Relaxed crystal structures

Nb4AlSnC2 (P-6m2), relaxed in r2SCAN:
{"group": "P-6m2", "cell": {"a": 3.177, "c": 13.906}, "sites": [["Nb", "2g", 0, 0, 0.3315], ["Nb", "2h", "1/3", "2/3", 0.1589], ["Al", "1a", 0, 0, 0], ["Sn", "1d", "1/3", "2/3", 0.5], ["C", "2i", "2/3", "1/3", 0.2452]]}

Nb5Ga2Sn (Fmmm), relaxed in r2SCAN:
{"group": "Fmmm", "cell": {"a": 5.11, "b": 14.772, "c": 14.915}, "sites": [["Nb", "8g", 0.2435, 0, 0], ["Nb", "16m", 0, 0.1066, 0.1711], ["Nb", "16m", 0, 0.1823, 0.3986], ["Ga", "8f", 0.25, 0.25, 0.25], ["Ga", "8h", 0, 0.1651, 0], ["Sn", "8i", 0, 0, 0.3304]]}

Nb7Sn (Fmmm), relaxed in r2SCAN:
{"group": "Fmmm", "cell": {"a": 5.313, "b": 15.624, "c": 14.652}, "sites": [["Nb", "8g", 0.2413, 0, 0], ["Nb", "16m", 0, 0.1001, 0.1655], ["Nb", "16m", 0, 0.1674, 0.4032], ["Nb", "8f", 0.25, 0.25, 0.25], ["Nb", "8h", 0, 0.1778, 0], ["Sn", "8i", 0, 0, 0.3283]]}

TiNb3Sn2C2 (P3m1), relaxed in r2SCAN:
{"group": "P3m1", "cell": {"a": 3.245, "c": 13.753}, "sites": [["Ti", "1a", 0, 0, 0], ["Nb", "1a", 0, 0, 0.3355], ["Nb", "1b", "1/3", "2/3", 0.5027], ["Nb", "1b", "1/3", "2/3", 0.8395], ["Sn", "1a", 0, 0, 0.6709], ["Sn", "1b", "1/3", "2/3", 0.1667], ["C", "1c", "2/3", "1/3", 0.419], ["C", "1c", "2/3", "1/3", 0.9239]]}

Hf3Nb3Sn2 (R32), relaxed in r2SCAN:
{"group": "R32", "cell": {"a": 7.662, "c": 9.48}, "sites": [["Hf", "9d", 0.7455, 0, 0], ["Nb", "9e", 0.2438, 0, 0.5], ["Sn", "6c", 0, 0, 0.2508]]}
